Relaxed structures from a DFT study of gaseous MoOFCl; name: chlorofluorooxomolybdenum

They can include metastable forms and fragments. An ion may have rearranged or come apart. Learned potentials proposed many of the starting structures.

The neutral form of MoOFCl (1 Cl, 1 F, 1 Mo and 1 O atoms, triplet), relaxed in ωB97X-D3(BJ):
4
pbc="F F F"
Mo -0.075 -0.148 -0.031
O 0.358 -1.728 0.095
F -1.751 0.459 -0.606
Cl 1.468 1.417 0.542

The cation of MoOFCl (1 Cl, 1 F, 1 Mo and 1 O atoms, charge +1, doublet), relaxed in ωB97X-D3(BJ):
4
pbc="F F F"
Mo -0.204 -0.102 0.332
O 0.358 -1.574 -0.025
F -1.587 0.37 -0.706
Cl 1.433 1.306 0.399

The anion of MoOFCl (1 Cl, 1 F, 1 Mo and 1 O atoms, charge -1, doublet), relaxed in ωB97X-D3(BJ):
4
pbc="F F F"
Mo -0.071 -0.158 -0.052
O 0.458 -1.742 -0.07
F -1.801 0.445 -0.652
Cl 1.414 1.455 0.775
